Relaxed structures from a DFT study of B on Ga's site at the antiphase boundary on (110) in GaSb (F-43m)

They can include metastable forms, forms that only their symmetry keeps from distorting, and reference structures, such as a clean host or a free molecule. Many lattices were held, and may come from another functional. Learned potentials proposed many of the starting structures, and made any amorphous part.

A periodic cell with the fault and a point defect at one site (1 B, 63 Ga and 64 Sb atoms), relaxed in r2SCAN:
128
Lattice="8.673 -6.1327 0 8.673 6.1327 0 0 0 34.7238" pbc="T T T"
Ga 6.501 -3.031 1.099
Ga 10.846 -3.031 1.099
Sb 4.347 -1.478 1.104
Sb 8.673 -1.496 1.096
Sb 12.999 -1.478 1.104
Ga 6.5 3.119 1.109
Ga 10.846 3.119 1.109
Sb 8.673 4.645 1.148
Ga 8.673 -6.102 3.345
Sb 6.496 -4.583 3.265
Sb 10.85 -4.583 3.265
Ga 4.373 0.037 3.294
Ga 8.673 0.046 3.257
Ga 12.974 0.037 3.294
Sb 6.529 1.611 3.296
Sb 10.817 1.611 3.296
Ga 6.56 -3.077 5.443
Ga 10.787 -3.077 5.442
Sb 8.673 -1.48 5.427
Sb 4.38 -1.528 5.45
Sb 12.967 -1.528 5.45
Ga 6.524 3.174 5.468
Ga 10.823 3.174 5.468
Sb 8.674 4.786 5.656
Sb 1.955 1.317 7.506
Sb 15.393 1.316 7.505
Sb 6.459 1.481 7.512
Sb 10.888 1.48 7.512
B 8.674 6.128 7.604
Ga 4.271 -0.092 7.683
Ga 8.674 -0.056 7.683
Ga 13.076 -0.093 7.684
Ga 8.674 4.865 9.349
Ga 4.349 -1.533 9.627
Ga 8.674 -1.489 9.645
Ga 12.998 -1.533 9.627
Sb 6.539 -3.091 9.782
Sb 10.809 -3.09 9.782
Sb 6.569 3.171 9.774
Sb 10.778 3.171 9.774
Sb 8.674 6.06 11.796
Sb 4.369 -0.051 11.862
Sb 8.674 -0.058 11.896
Sb 12.979 -0.051 11.862
Ga 2.167 1.449 11.913
Ga 15.181 1.449 11.912
Ga 6.533 1.507 11.887
Ga 10.814 1.507 11.888
Ga 8.674 4.559 14.007
Sb 6.502 -3.114 14.062
Sb 10.845 -3.114 14.062
Ga 4.351 -1.554 14.054
Ga 8.674 -1.58 14.07
Ga 12.996 -1.554 14.054
Sb 6.497 3.04 14.056
Sb 10.85 3.04 14.056
Sb 4.34 -0.04 16.238
Sb 8.674 -0.039 16.237
Sb 13.007 -0.04 16.238
Ga 2.168 1.491 16.235
Ga 6.505 1.5 16.23
Ga 10.842 1.5 16.23
Ga 15.179 1.491 16.235
Sb 8.674 6.087 16.2
Sb 6.508 -3.111 18.408
Sb 10.839 -3.111 18.409
Ga 4.34 -1.575 18.41
Ga 8.674 -1.57 18.412
Ga 13.008 -1.575 18.41
Sb 6.506 3.026 18.406
Sb 10.841 3.026 18.406
Ga 8.674 4.563 18.387
Sb 4.338 -0.042 20.585
Sb 8.674 -0.041 20.588
Sb 13.009 -0.042 20.585
Ga 2.168 1.494 20.583
Ga 6.506 1.496 20.583
Ga 10.842 1.496 20.583
Ga 15.18 1.494 20.583
Sb 8.674 6.088 20.574
Ga 4.338 -1.599 22.744
Ga 8.674 -1.599 22.746
Ga 13.009 -1.599 22.744
Ga 8.674 4.534 22.738
Sb 6.506 -3.131 22.77
Sb 10.842 -3.131 22.77
Sb 6.505 3.004 22.769
Sb 10.843 3.004 22.769
Sb 8.674 -6.098 24.859
Sb 4.338 0.036 24.859
Sb 8.674 0.037 24.859
Sb 13.01 0.036 24.859
Ga 6.505 -4.542 25.041
Ga 10.842 -4.542 25.041
Ga 6.506 1.593 25.042
Ga 10.842 1.593 25.041
Ga 6.506 -3.121 27.018
Ga 10.842 -3.121 27.018
Ga 6.505 3.014 27.02
Ga 10.842 3.013 27.02
Sb 4.338 -1.563 27.203
Sb 8.674 -1.564 27.202
Sb 13.009 -1.563 27.203
Sb 8.674 4.569 27.206
Ga 8.674 -6.064 29.327
Sb 6.506 -4.532 29.291
Sb 10.841 -4.532 29.291
Ga 4.338 0.072 29.318
Ga 8.674 0.072 29.315
Ga 13.009 0.072 29.318
Sb 6.506 1.604 29.293
Sb 10.841 1.604 29.293
Ga 6.508 -3.024 31.475
Ga 10.84 -3.024 31.475
Sb 4.339 -1.487 31.476
Sb 8.674 -1.483 31.474
Sb 13.009 -1.487 31.476
Ga 6.507 3.111 31.481
Ga 10.84 3.111 31.48
Sb 8.674 4.65 31.495
Ga 4.341 0.046 33.649
Ga 13.006 0.046 33.649
Ga 8.673 -6.089 33.683
Sb 6.504 -4.555 33.65
Sb 10.843 -4.555 33.65
Ga 8.673 0.046 33.651
Sb 6.505 1.586 33.659
Sb 10.841 1.586 33.659

A periodic cell with the fault and a point defect at one site (1 B, 63 Ga and 64 Sb atoms), relaxed in r2SCAN:
128
Lattice="8.673 -6.1327 0 8.673 6.1327 0 0 0 34.7238" pbc="T T T"
Ga 6.47 -3.024 1.128
Sb 4.314 -1.451 1.122
Sb 8.662 -1.507 1.092
Sb 13.023 -1.507 1.093
Ga 6.542 3.107 1.128
Ga 10.842 3.12 1.088
Sb 8.697 4.682 1.122
Ga 10.842 -3.018 1.175
Sb 10.842 1.57 3.246
Ga 8.702 -6.038 3.302
Ga 8.726 -0.029 3.288
Ga 12.959 -0.029 3.288
Ga 4.309 0.096 3.302
Sb 6.544 1.524 3.276
Sb 15.141 1.524 3.276
Sb 10.842 -4.41 3.479
Ga 6.585 -3.021 5.391
B 10.843 -3.019 5.394
Sb 8.906 -1.655 5.413
Sb 12.779 -1.654 5.413
Sb 4.384 -1.49 5.416
Ga 6.427 3.112 5.391
Ga 10.843 3.138 5.389
Sb 8.628 4.642 5.416
Sb 10.843 -4.486 7.25
Sb 6.536 1.45 7.459
Sb 15.149 1.449 7.459
Sb 10.842 1.494 7.486
Ga 8.724 -0.121 7.629
Ga 12.96 -0.121 7.63
Ga 0.045 0.007 7.616
Ga 4.294 0.007 7.616
Ga 8.667 -1.497 9.623
Ga 13.017 -1.498 9.624
Ga 4.297 -1.43 9.599
Ga 8.713 4.703 9.599
Sb 10.842 -3.046 9.73
Sb 6.464 -3.022 9.769
Sb 6.547 3.111 9.769
Sb 10.842 3.105 9.817
Sb 8.668 -0.071 11.884
Sb 13.015 -0.071 11.884
Sb 4.348 -0.05 11.883
Ga 2.169 1.461 11.867
Ga 6.52 1.486 11.896
Ga 10.841 1.454 11.915
Ga 15.164 1.486 11.896
Sb 8.663 6.083 11.883
Sb 10.842 -3.109 14.035
Sb 6.502 -3.108 14.066
Ga 4.338 -1.567 14.066
Ga 8.672 -1.575 14.07
Ga 13.011 -1.574 14.07
Sb 6.507 3.025 14.066
Sb 10.841 3.026 14.064
Ga 8.671 4.565 14.066
Sb 4.336 -0.042 16.242
Sb 8.676 -0.045 16.244
Sb 13.007 -0.045 16.244
Ga 2.168 1.495 16.221
Ga 6.507 1.49 16.239
Ga 10.841 1.496 16.241
Ga 15.176 1.49 16.239
Sb 8.674 6.09 16.242
Sb 6.505 -3.11 18.413
Sb 10.842 -3.112 18.405
Ga 4.336 -1.573 18.417
Ga 8.674 -1.575 18.418
Ga 13.009 -1.575 18.417
Sb 6.506 3.022 18.413
Sb 10.842 3.023 18.417
Ga 8.674 4.559 18.418
Sb 4.337 -0.042 20.593
Sb 8.674 -0.044 20.594
Sb 13.01 -0.044 20.593
Ga 2.169 1.494 20.587
Ga 6.506 1.494 20.59
Ga 10.842 1.493 20.591
Ga 15.177 1.494 20.59
Sb 8.673 6.091 20.593
Sb 6.505 -3.13 22.777
Sb 10.842 -3.131 22.778
Ga 4.337 -1.598 22.752
Ga 8.674 -1.6 22.752
Ga 13.01 -1.6 22.752
Sb 6.506 3.003 22.777
Sb 10.842 3.003 22.777
Ga 8.674 4.534 22.752
Sb 8.673 -6.096 24.867
Sb 4.338 0.036 24.867
Sb 8.674 0.036 24.865
Sb 13.01 0.035 24.865
Ga 6.504 -4.54 25.049
Ga 6.506 1.593 25.049
Ga 10.842 1.592 25.048
Ga 10.842 -4.541 25.054
Ga 6.504 -3.119 27.027
Ga 10.842 -3.121 27.037
Ga 6.507 3.014 27.027
Ga 10.842 3.015 27.024
Sb 4.337 -1.561 27.212
Sb 8.674 -1.563 27.209
Sb 13.011 -1.563 27.21
Sb 8.675 4.572 27.211
Ga 8.675 -6.058 29.326
Sb 6.505 -4.53 29.299
Sb 10.842 -4.526 29.318
Ga 4.336 0.075 29.326
Ga 8.676 0.072 29.321
Ga 13.009 0.073 29.321
Sb 6.508 1.603 29.299
Sb 10.842 1.606 29.297
Ga 6.502 -3.019 31.483
Ga 10.843 -3.023 31.517
Sb 4.337 -1.478 31.486
Sb 8.674 -1.487 31.478
Sb 13.011 -1.487 31.478
Ga 6.51 3.114 31.483
Ga 10.842 3.113 31.485
Sb 8.675 4.654 31.486
Ga 8.669 0.041 33.65
Ga 8.67 -6.076 33.661
Sb 6.496 -4.54 33.662
Sb 10.842 -4.549 33.708
Ga 13.016 0.04 33.65
Ga 4.342 0.057 33.661
Sb 6.516 1.592 33.662
Sb 10.843 1.573 33.654

A periodic cell with the fault and a point defect at one site (1 B, 63 Ga and 64 Sb atoms), relaxed in r2SCAN:
128
Lattice="8.673 -6.1327 0 8.673 6.1327 0 0 0 34.7238" pbc="T T T"
Ga 6.555 -3.09 1.12
Ga 10.791 -3.089 1.12
Sb 4.373 -1.538 1.104
Sb 8.673 -1.493 1.074
Sb 12.972 -1.537 1.104
Ga 6.535 3.168 1.138
Ga 10.809 3.168 1.138
Sb 8.672 4.797 1.311
B 8.674 -6.092 3.231
Sb 6.73 -4.734 3.239
Sb 10.618 -4.733 3.239
Ga 4.263 0.02 3.238
Ga 8.673 0.041 3.237
Ga 13.083 0.02 3.238
Sb 6.463 1.559 3.24
Sb 10.882 1.559 3.24
Sb 8.673 4.819 5.163
Ga 6.558 -3.067 5.342
Ga 10.788 -3.067 5.341
Ga 6.535 3.195 5.322
Ga 10.811 3.195 5.322
Sb 4.376 -1.521 5.381
Sb 8.673 -1.474 5.411
Sb 12.97 -1.521 5.381
Sb 6.532 1.542 7.44
Sb 10.815 1.542 7.44
Sb 2.178 1.477 7.472
Sb 15.17 1.477 7.472
Ga 4.379 -0.053 7.626
Ga 12.969 -0.053 7.627
Ga 8.674 6.061 7.561
Ga 8.674 -0.039 7.665
Ga 4.354 -1.463 9.616
Ga 8.674 -1.48 9.625
Ga 12.995 -1.463 9.616
Ga 8.674 4.646 9.559
Sb 6.506 -3.038 9.804
Sb 10.843 -3.038 9.804
Sb 6.497 3.114 9.798
Sb 10.851 3.114 9.798
Sb 8.675 6.063 11.847
Sb 4.34 -0.062 11.891
Sb 8.675 -0.06 11.89
Sb 13.009 -0.062 11.891
Ga 2.167 1.463 11.915
Ga 6.505 1.472 11.911
Ga 10.844 1.472 11.911
Ga 15.182 1.463 11.915
Ga 8.675 4.562 14.048
Sb 6.509 -3.112 14.072
Sb 10.841 -3.112 14.072
Ga 4.341 -1.575 14.074
Ga 8.675 -1.571 14.076
Ga 13.009 -1.575 14.074
Sb 6.507 3.024 14.07
Sb 10.843 3.024 14.07
Sb 4.34 -0.046 16.249
Sb 13.011 -0.046 16.249
Ga 2.169 1.489 16.246
Ga 6.508 1.491 16.246
Ga 10.843 1.491 16.246
Ga 15.181 1.489 16.246
Sb 8.675 6.084 16.236
Sb 8.675 -0.045 16.252
Sb 6.507 -3.114 18.421
Sb 10.843 -3.114 18.421
Ga 4.34 -1.576 18.424
Ga 8.675 -1.577 18.426
Ga 13.01 -1.576 18.424
Sb 6.506 3.021 18.421
Sb 10.844 3.021 18.421
Ga 8.675 4.557 18.417
Sb 4.339 -0.044 20.6
Sb 8.675 -0.044 20.6
Sb 13.01 -0.044 20.6
Ga 2.17 1.491 20.597
Ga 6.507 1.493 20.598
Ga 10.842 1.493 20.598
Ga 15.18 1.491 20.597
Sb 8.675 6.086 20.599
Sb 6.507 -3.132 22.783
Sb 10.842 -3.132 22.783
Ga 4.339 -1.6 22.759
Ga 8.674 -1.601 22.759
Ga 13.01 -1.6 22.759
Sb 6.505 3.002 22.784
Sb 10.843 3.002 22.784
Ga 8.674 4.533 22.763
Sb 8.674 -6.1 24.883
Sb 4.338 0.036 24.873
Sb 8.674 0.037 24.871
Sb 13.01 0.036 24.873
Ga 6.506 -4.542 25.055
Ga 10.842 -4.542 25.055
Ga 6.506 1.593 25.057
Ga 10.842 1.593 25.057
Ga 6.507 -3.119 27.03
Ga 10.839 -3.119 27.03
Ga 6.507 3.015 27.035
Ga 10.84 3.015 27.035
Sb 4.338 -1.563 27.217
Sb 8.673 -1.559 27.215
Sb 13.008 -1.563 27.217
Sb 8.673 4.571 27.234
Sb 6.505 -4.533 29.301
Sb 10.841 -4.533 29.301
Ga 4.34 0.076 29.329
Ga 8.673 0.075 29.33
Ga 13.006 0.076 29.328
Sb 6.505 1.61 29.31
Sb 10.841 1.61 29.31
Ga 8.673 -6.063 29.363
Ga 6.5 -3.026 31.484
Ga 10.846 -3.026 31.484
Sb 4.347 -1.473 31.491
Sb 8.673 -1.492 31.482
Sb 12.999 -1.473 31.491
Ga 6.5 3.123 31.495
Ga 10.846 3.123 31.495
Sb 8.673 4.651 31.538
Ga 8.672 0.057 33.64
Ga 8.673 -6.085 33.731
Sb 6.493 -4.571 33.651
Sb 10.852 -4.571 33.651
Ga 4.372 0.045 33.681
Ga 12.973 0.045 33.681
Sb 6.528 1.619 33.682
Sb 10.817 1.619 33.682

A periodic cell with the fault and a point defect at one site (1 B, 63 Ga and 64 Sb atoms), relaxed in r2SCAN:
128
Lattice="8.673 -6.1327 0 8.673 6.1327 0 0 0 34.7238" pbc="T T T"
Ga 6.579 -3.043 1.07
B 10.842 -3.03 1.067
Sb 8.9 -1.667 1.066
Sb 12.785 -1.667 1.067
Sb 4.378 -1.505 1.066
Ga 6.432 3.09 1.07
Ga 10.842 3.111 1.07
Sb 8.633 4.628 1.067
Sb 10.842 -4.402 2.991
Ga 8.705 -6.031 3.169
Ga 8.725 -0.027 3.186
Ga 12.958 -0.027 3.187
Ga 4.305 0.101 3.169
Sb 6.543 1.527 3.203
Sb 15.14 1.527 3.203
Sb 10.841 1.571 3.232
Ga 6.469 -2.994 5.331
Ga 10.841 -2.999 5.284
Ga 6.54 3.139 5.331
Sb 8.664 -1.487 5.391
Sb 13.018 -1.487 5.391
Sb 4.312 -1.426 5.36
Ga 10.842 3.148 5.372
Sb 8.698 4.706 5.359
Sb 2.168 1.497 7.42
Sb 6.514 1.515 7.459
Sb 10.841 1.498 7.468
Sb 15.167 1.515 7.459
Ga 4.341 -0.043 7.643
Ga 8.668 6.089 7.642
Ga 8.667 -0.055 7.652
Ga 13.014 -0.055 7.653
Ga 4.337 -1.468 9.621
Ga 8.671 -1.476 9.626
Ga 13.01 -1.476 9.626
Ga 8.671 4.665 9.62
Sb 6.501 -3.028 9.808
Sb 10.84 -3.033 9.774
Sb 6.507 3.105 9.808
Sb 10.84 3.107 9.805
Sb 4.336 -0.061 11.893
Sb 8.675 -0.064 11.896
Sb 13.006 -0.064 11.896
Ga 2.168 1.47 11.901
Ga 6.507 1.466 11.92
Ga 10.84 1.472 11.92
Ga 15.175 1.466 11.919
Sb 8.673 6.071 11.893
Sb 6.504 -3.109 14.077
Sb 10.841 -3.111 14.069
Ga 4.336 -1.571 14.08
Ga 8.674 -1.574 14.081
Ga 13.009 -1.573 14.081
Sb 6.505 3.024 14.078
Sb 10.841 3.025 14.08
Ga 8.673 4.562 14.08
Ga 2.169 1.492 16.25
Sb 4.337 -0.044 16.257
Sb 8.674 -0.045 16.257
Sb 13.009 -0.045 16.257
Ga 6.506 1.492 16.253
Ga 10.842 1.491 16.254
Ga 15.177 1.492 16.253
Sb 8.673 6.089 16.256
Sb 6.505 -3.111 18.429
Sb 10.842 -3.112 18.429
Ga 4.337 -1.574 18.432
Ga 8.674 -1.576 18.432
Ga 13.01 -1.576 18.432
Sb 6.506 3.022 18.429
Sb 10.842 3.022 18.428
Ga 8.674 4.559 18.431
Sb 4.338 -0.042 20.608
Sb 8.675 -0.045 20.607
Sb 13.01 -0.044 20.607
Ga 2.169 1.495 20.611
Ga 6.507 1.493 20.605
Ga 10.842 1.493 20.603
Ga 15.178 1.494 20.605
Sb 8.674 6.09 20.608
Sb 6.506 -3.13 22.791
Sb 10.843 -3.132 22.804
Ga 4.338 -1.598 22.766
Ga 8.676 -1.6 22.766
Ga 13.01 -1.6 22.766
Sb 6.507 3.003 22.791
Sb 10.843 3.004 22.788
Ga 8.675 4.535 22.766
Sb 8.675 -6.094 24.881
Sb 4.339 0.038 24.881
Sb 8.677 0.037 24.878
Sb 13.01 0.036 24.878
Ga 6.505 -4.541 25.062
Ga 10.844 -4.541 25.084
Ga 6.509 1.592 25.062
Ga 10.844 1.596 25.06
Ga 6.503 -3.117 27.038
Ga 6.512 3.016 27.038
Ga 10.843 3.017 27.039
Ga 10.844 -3.123 27.072
Sb 4.339 -1.557 27.227
Sb 8.674 -1.565 27.219
Sb 13.013 -1.565 27.22
Sb 8.676 4.577 27.227
Ga 8.671 -6.049 29.34
Sb 6.497 -4.519 29.313
Ga 4.343 0.084 29.339
Ga 8.671 0.067 29.33
Ga 13.016 0.068 29.33
Sb 6.517 1.614 29.313
Sb 10.843 1.595 29.304
Sb 10.843 -4.528 29.359
Ga 6.47 -3.024 31.514
Sb 8.663 -1.507 31.479
Sb 13.022 -1.507 31.479
Sb 4.315 -1.449 31.509
Ga 6.542 3.109 31.513
Ga 10.843 3.121 31.473
Sb 8.698 4.683 31.509
Ga 10.843 -3.021 31.563
Sb 10.843 1.573 33.632
Ga 8.705 -6.031 33.688
Ga 8.725 -0.024 33.672
Ga 12.959 -0.025 33.673
Ga 4.306 0.102 33.688
Sb 6.543 1.528 33.662
Sb 15.141 1.528 33.662
Sb 10.842 -4.402 33.868
